Crystal record: CsLu2F7 (Cmmm)

This crystal was built from CsSc2F7 (Cmmm; itself a constructed crystal) by replacing Sc by Lu.

How was it computed?
We optimised the atoms and lattice with plane-wave r2SCAN in our DFT code, keeping the symmetry. We then ran the hybrid HSE06 (our DFT code) on the result. For comparison we relaxed it with PBEsol (our DFT code).

Computing times, on virtual CPUs of a shared AMD EPYC server
Method | k-points | One run
r2SCAN (our DFT code) | 5×5×6 | 57 s on 1 CPU
PBEsol (our DFT code) | 5×5×6 | 32 s on 1 CPU
TASK (VASP) | 5×5×6 | not given
HSE06 (our DFT code) | 3×3×4 | 65 s on 1 CPU
DD-RSH-CAM (our DFT code) | 3×3×4 | 2.2 min on 1 CPU
One run is the wall time to compute the 10-atom cell from scratch, at fixed geometry with those k-points, plus any analysis of its bands, orbitals and charges, which differs between methods. One run of DD-RSH-CAM (our DFT code) leaves out the run for its permittivity.

Where are the atoms?
The crystal is orthorhombic (Cmmm). Its primitive cell in JSON:
{"lattice_angstrom": [[3.4343, -5.6923, 0.0], [3.4343, 5.6923, 0.0], [0.0, 0.0, 4.3116]], "species": ["F", "F", "F", "F", "F", "F", "F", "Lu", "Lu", "Cs"], "fractional": [[0.5, 0.5, 0.5], [0.6988, 0.3012, 0.0], [0.3012, 0.6988, 0.0], [0.0396, 0.3382, 0.5], [0.9604, 0.6618, 0.5], [0.3382, 0.0396, 0.5], [0.6618, 0.9604, 0.5], [0.6914, 0.3086, 0.5], [0.3086, 0.6914, 0.5], [0.0, 0.0, 0.0]]}

What does the calculation predict?
Property | Method and value
Band gap (eV) | r2SCAN gives 6.90, HSE06 gives 8.77, PBEsol gives 6.29
Formation energy (eV/atom) | r2SCAN gives −4.149, PBEsol gives −3.840
Volume per atom (Å³) | r2SCAN gives 16.86, PBEsol gives 16.72
Mean static permittivity | r2SCAN gives 7.3, PBEsol gives 8.0

In r2SCAN the gap is nearly direct; the valence edge is mainly Lu f and F p. The hybrid DD-RSH-CAM in our DFT code disagrees on the band gap, giving 12.67 eV.

What is known of its stability?
At 0 K, r2SCAN finds no imaginary vibration at the zone centre.